Relaxed point defects in Ag2GeHgSe4 (I-4)

Each is one defect in a periodic cell, named by the atoms that it adds and removes. Nearby atoms may have rearranged, and its site needn't be the most stable one. Unless it was free, the lattice is the bulk crystal's, which may come from another functional.

Ge in place of one Ag atom (Ag11Ge7Hg6Se24, charge +3), loosely relaxed in r2SCAN:
48
Lattice="3.0318 -9.0955 -5.7964 3.0318 9.0955 -5.7964 9.0955 -3.0318 5.7964" pbc="T T T"
Ag 6.118 0.086 -11.443
Ag 6.005 -3.077 -8.687
Hg 9.427 -0.402 -8.379
Se 4.765 1.474 -7.402
Se 4.606 -4.623 -7.115
Se 7.401 -1.478 -7.123
Ag 3.113 2.962 -5.906
Ge 5.993 -5.963 -5.759
Ag 9.153 -3.074 -5.776
Ge 12.23 -0.14 -5.778
Ge 6.177 0.106 -5.839
Ge 5.919 5.986 -5.788
Ag 3.062 -3.055 -5.65
Se 13.561 -4.723 -4.479
Se 4.625 -1.18 -4.531
Se 7.483 1.503 -4.455
Se 7.541 -4.753 -4.417
Se 10.64 -1.284 -4.429
Se 4.572 4.613 -4.423
Se 4.623 -7.367 -4.176
Hg 6.303 -2.784 -3.28
Hg 11.854 -3.222 -3.199
Ge 3.047 -6.053 -2.9
Ag 2.961 0.065 -2.911
Ag 8.959 0.074 -2.852
Ag 9.17 -6.078 -2.806
Hg 5.988 3.019 -2.747
Hg 11.909 3.337 -2.671
Se 4.316 -4.459 -1.585
Se 10.547 -10.6 -1.364
Se 10.479 1.58 -1.351
Se 7.75 4.438 -1.364
Se 7.845 -7.715 -1.255
Se 10.55 -4.471 -1.286
Se 7.664 -1.615 -1.344
Se 1.66 -1.537 -1.292
Se 4.261 1.602 -1.241
Ag 5.99 -6.036 -0.144
Ge 9.105 -3.029 -0.056
Ag 6.049 0.046 0.011
Ge 9.088 2.99 -0.015
Se 7.655 -4.45 1.223
Se 4.468 -1.763 1.232
Se 10.528 -1.636 1.263
Se 7.654 1.662 1.346
Se 10.595 -7.805 1.55
Hg 9.103 -0.008 2.819
Ag 6.096 -3.071 2.854

Ge in place of one Ag atom (Ag11Ge7Hg6Se24, charge +1), relaxed in r2SCAN:
48
Lattice="3.0318 -9.0955 -5.7964 3.0318 9.0955 -5.7964 9.0955 -3.0318 5.7964" pbc="T T T"
Ag 6.085 -3.002 -8.735
Ag 6.024 3.015 -8.733
Hg 9.115 -0.106 -8.624
Se 4.705 -4.615 -7.139
Se 7.403 -1.442 -7.107
Se 4.708 1.423 -7.133
Ge 6.066 -6.066 -5.824
Ag 3.055 -2.995 -5.786
Ag 9.119 -3.047 -5.799
Ge 6.046 -0.008 -5.767
Ag 3.048 3.008 -5.776
Ge 6.121 5.993 -5.774
Se 4.636 -7.493 -4.466
Se 7.455 -4.688 -4.461
Se 10.679 -1.337 -4.464
Se 7.481 1.37 -4.451
Se 13.517 -4.647 -4.44
Se 4.617 -1.347 -4.409
Se 4.646 4.674 -4.445
Ag 9.077 -6.044 -2.928
Hg 6.063 -3.015 -2.902
Ag 9.067 0.01 -2.878
Hg 6.055 3.003 -2.919
Hg 12.047 2.987 -2.945
Hg 12.07 -2.924 -2.849
Ag 2.993 0.019 -2.818
Ag 9.135 6.065 -2.826
Se 10.445 -10.365 -1.394
Se 7.682 -7.635 -1.365
Se 4.419 -4.49 -1.374
Se 10.466 -4.456 -1.36
Se 1.697 -1.721 -1.352
Se 7.715 4.437 -1.363
Se 7.725 -1.623 -1.338
Se 4.42 1.605 -1.322
Se 10.471 1.595 -1.32
Ge 9.046 -9.029 0.004
Ag 6.054 -6.055 -0.011
Ge 9.091 -3.051 -0.009
Ag 6.076 -0.026 0.022
Ge 9.079 3.028 -0.027
Se 10.514 -7.693 1.33
Se 10.538 -1.698 1.34
Se 7.678 1.672 1.343
Se 7.661 -4.389 1.354
Se 4.469 -1.693 1.364
Hg 9.235 0.071 2.798
Ge 9.081 -3.035 5.653

Ge in place of one Ag atom (Ag11Ge7Hg6Se24, charge +2, atomic moments summing to 0.7 μB), relaxed in r2SCAN:
48
Lattice="3.0318 -9.0955 -5.7964 3.0318 9.0955 -5.7964 9.0955 -3.0318 5.7964" pbc="T T T"
Ag 6.01 -3.07 -8.707
Ge 6.055 3.028 -8.704
Hg 9.263 -0.252 -8.494
Se 4.701 1.369 -7.272
Se 4.647 -4.65 -7.124
Se 7.397 -1.488 -7.118
Ag 3.106 2.974 -5.862
Ge 6.053 -6.015 -5.797
Ag 9.156 -3.059 -5.786
Ge 12.16 -0.063 -5.802
Ge 6.121 0.026 -5.796
Ge 5.973 6.047 -5.783
Ag 3.07 -9.017 -5.684
Ag 3.077 -3.041 -5.71
Se 13.559 -4.699 -4.473
Se 4.629 -1.276 -4.459
Se 7.476 1.444 -4.464
Se 7.54 -4.737 -4.446
Se 10.656 -1.301 -4.435
Se 4.611 4.653 -4.438
Se 4.703 -7.428 -4.298
Hg 11.937 -3.159 -3.088
Hg 6.224 -2.915 -3.114
Ag 2.974 0.046 -2.901
Ag 9.008 0.067 -2.863
Ag 9.135 -6.087 -2.841
Hg 6.031 3.031 -2.822
Hg 11.993 3.204 -2.767
Se 4.364 -4.394 -1.486
Se 7.751 4.441 -1.365
Se 10.505 -10.547 -1.346
Se 7.76 -7.682 -1.3
Se 10.509 -4.477 -1.303
Se 1.645 -1.556 -1.31
Se 7.701 -1.619 -1.345
Se 4.346 1.598 -1.303
Se 10.485 1.583 -1.331
Ag 5.991 -6.027 -0.098
Ge 9.103 -3.035 -0.027
Ag 6.084 0.03 0.002
Ge 9.1 3.011 -0.012
Se 7.652 -4.427 1.271
Se 4.467 -1.701 1.281
Se 10.519 -1.643 1.299
Se 7.675 1.667 1.347
Se 10.508 -7.71 1.427
Ag 6.087 -3.043 2.877
Hg 9.094 -0.01 2.853

Ge in place of one Hg atom (Ag12Ge7Hg5Se24, charge +2), relaxed in r2SCAN:
48
Lattice="3.0318 -9.0955 -5.7964 3.0318 9.0955 -5.7964 9.0955 -3.0318 5.7964" pbc="T T T"
Ag 6.002 -2.945 -8.688
Se 4.663 -4.635 -7.202
Se 4.669 1.46 -7.172
Se 7.419 -1.327 -7.121
Ag 9.101 -3.049 -5.883
Ge 6.084 -5.95 -5.842
Ge 5.943 0.006 -5.802
Ge 12.089 -0.014 -5.801
Ag 3.098 3.028 -5.688
Ag 9.101 3.037 -5.712
Se 4.728 -7.441 -4.576
Se 7.533 -4.668 -4.474
Se 13.469 -4.663 -4.515
Se 10.63 -1.385 -4.488
Se 4.625 -1.405 -4.428
Se 7.352 1.489 -4.307
Se 4.779 4.62 -4.243
Ag 3.089 -6.124 -2.976
Hg 6.079 -9.041 -2.899
Ag 9.071 -6.063 -2.856
Hg 6.124 -3.027 -2.877
Hg 12.044 -3.009 -2.891
Ag 9.125 0.061 -2.892
Ge 6.068 3.023 -2.904
Ag 9.019 6.071 -2.909
Ag 3.012 -0.063 -2.833
Se 4.529 1.732 -1.518
Se 7.619 4.297 -1.507
Se 4.438 -4.506 -1.368
Se 10.404 -10.544 -1.345
Se 7.681 -7.65 -1.306
Se 10.469 -4.465 -1.323
Se 1.67 -1.693 -1.258
Se 7.766 -1.611 -1.349
Se 10.558 1.586 -1.316
Ag 6.106 0.026 -0.059
Ag 12.112 -6.098 0.011
Ge 3.157 -3.06 -0.002
Ge 9.107 -3.043 0.019
Ge 9.107 2.91 0.004
Se 10.511 -7.778 1.343
Se 4.483 -1.596 1.318
Se 7.682 -4.388 1.391
Se 10.536 -1.685 1.382
Se 7.645 1.651 1.374
Hg 9.154 -6.056 2.848
Hg 9.054 -0.088 2.892
Ag 9.087 -3.024 5.786

Ag in place of one Hg atom (Ag25Ge12Hg11Se48, charge -1), relaxed in r2SCAN:
96
Lattice="-9.0955 -9.0955 -5.7964 9.0955 -9.0955 -5.7964 6.0637 -6.0637 11.5928" pbc="T T T"
Se 1.613 -16.526 -10.244
Ag -0.001 -15.15 -8.682
Se -1.355 -16.779 -7.132
Se 1.362 -13.539 -7.123
Ge 0.049 -18.186 -5.784
Ag 3 -15.195 -5.762
Ag -2.993 -15.13 -5.771
Ge -0.046 -12.131 -5.782
Ge 6.059 -12.131 -5.793
Ag -3.035 -9.103 -5.801
Ag 3.022 -9.097 -5.784
Ag 9.086 -9.092 -5.793
Se 4.634 -13.495 -4.452
Se 1.413 -10.759 -4.461
Se 4.65 -7.44 -4.45
Se 4.647 -19.553 -4.441
Se 1.371 -16.802 -4.424
Se -1.368 -13.521 -4.426
Se -4.652 -10.762 -4.448
Se 7.47 -10.757 -4.45
Se -1.417 -7.439 -4.449
Ag 3.007 -18.161 -2.917
Ag 0.004 -15.161 -2.895
Hg 6.036 -15.169 -2.891
Ag -3.009 -12.159 -2.931
Ag 2.995 -12.152 -2.875
Ag 9.089 -12.133 -2.907
Hg -6.07 -9.104 -2.89
Hg -0.003 -9.126 -2.899
Hg 6.08 -9.077 -2.873
Ag -3.037 -6.06 -2.904
Ag 3.035 -6.067 -2.899
Se -1.644 -16.533 -1.371
Se 1.639 -13.785 -1.366
Se 4.394 -10.51 -1.358
Se 10.472 -10.54 -1.359
Se 1.655 -7.685 -1.351
Se 1.658 -19.792 -1.338
Se 4.399 -16.577 -1.328
Se -4.401 -13.741 -1.332
Se 7.719 -13.749 -1.35
Se -1.667 -10.532 -1.338
Se -4.403 -7.679 -1.346
Se -1.66 -4.45 -1.345
Se 4.405 -4.448 -1.346
Ag -0.037 -18.152 -0.023
Ag 6.052 -18.191 0.006
Ge 9.1 -15.158 -0.002
Ge 3.026 -15.111 -0.01
Ag 0.026 -12.168 -0.02
Ag -6.053 -12.134 0.004
Ag 6.069 -12.113 -0.002
Ge -3.031 -9.102 -0.002
Ge 3.036 -9.094 0.001
Ag 0.003 -6.066 0.005
Ge 3.031 -3.032 -0.004
Se 1.622 -16.517 1.333
Se 7.685 -16.526 1.343
Se -1.627 -13.804 1.338
Se 1.613 -10.464 1.341
Se 7.682 -10.463 1.329
Se -1.621 -7.725 1.349
Se 4.463 -7.729 1.338
Se 1.622 -4.409 1.346
Se 4.438 -19.854 1.357
Se 4.473 -13.778 1.355
Se 10.504 -13.785 1.354
Hg 3.02 -18.16 2.893
Hg 9.061 -18.199 2.922
Ag 0.005 -15.155 2.889
Ag 6.075 -15.152 2.897
Ag 12.115 -15.16 2.91
Hg -3.029 -12.15 2.877
Hg 3.042 -12.128 2.887
Hg 9.088 -12.098 2.896
Ag -0.001 -9.101 2.897
Ag 6.096 -9.073 2.914
Hg 3.064 -6.062 2.905
Se -1.375 -16.77 4.449
Se 4.693 -16.754 4.432
Se 4.697 -10.708 4.447
Se 1.376 -7.48 4.447
Se 10.747 -16.776 4.458
Se 1.37 -13.537 4.452
Se 7.443 -13.536 4.454
Se 13.491 -13.539 4.453
Se -1.384 -10.713 4.452
Ge -0.003 -12.123 5.799
Ge 6.062 -12.128 5.799
Ge 12.12 -12.12 5.798
Ag 3.036 -9.097 5.802
Ge 6.068 -6.11 5.783
Se 7.482 -10.761 7.141
Se 1.405 -10.746 7.146
Se 4.624 -7.434 7.162
Hg 6.06 -9.092 8.684
